Relaxed crystal structures

LaSbOSe2 (P4/nmm), relaxed in rev-vdW-DF2:
{"group": "P4/nmm", "origin": 2, "cell": {"a": 4.087, "c": 14.423}, "sites": [["La", "2c", 0.25, 0.25, 0.0854], ["Sb", "2c", 0.25, 0.25, 0.6309], ["O", "2a", 0.75, 0.25, 0], ["Se", "2c", 0.25, 0.25, 0.3931], ["Se", "2c", 0.25, 0.25, 0.8087]]}

YSbOS2 (P4/nmm), relaxed in rev-vdW-DF2:
{"group": "P4/nmm", "origin": 2, "cell": {"a": 3.86, "c": 13.654}, "sites": [["Y", "2c", 0.25, 0.25, 0.0836], ["Sb", "2c", 0.25, 0.25, 0.6347], ["O", "2a", 0.75, 0.25, 0], ["S", "2c", 0.25, 0.25, 0.3868], ["S", "2c", 0.25, 0.25, 0.8125]]}

LaAsOS2 (P4/nmm), relaxed in rev-vdW-DF2:
{"group": "P4/nmm", "origin": 2, "cell": {"a": 3.9, "c": 13.249}, "sites": [["La", "2c", 0.25, 0.25, 0.0987], ["As", "2c", 0.25, 0.25, 0.627], ["O", "2a", 0.75, 0.25, 0], ["S", "2c", 0.25, 0.25, 0.3887], ["S", "2c", 0.25, 0.25, 0.7944]]}

LaAsOS2 (P21/c), relaxed in rev-vdW-DF2:
{"group": "P2_1/c", "cell": {"a": 13.336, "b": 5.745, "c": 5.677, "beta": 91.17}, "sites": [["La", "4e", 0.0941, 0.0021, 0.2559], ["As", "4e", 0.3623, 0.0408, 0.732], ["O", "4e", 0.0015, 0.7492, 0.5002], ["S", "4e", 0.1962, 0.0004, 0.7596], ["S", "4e", 0.3778, 0.064, 0.3199]]}
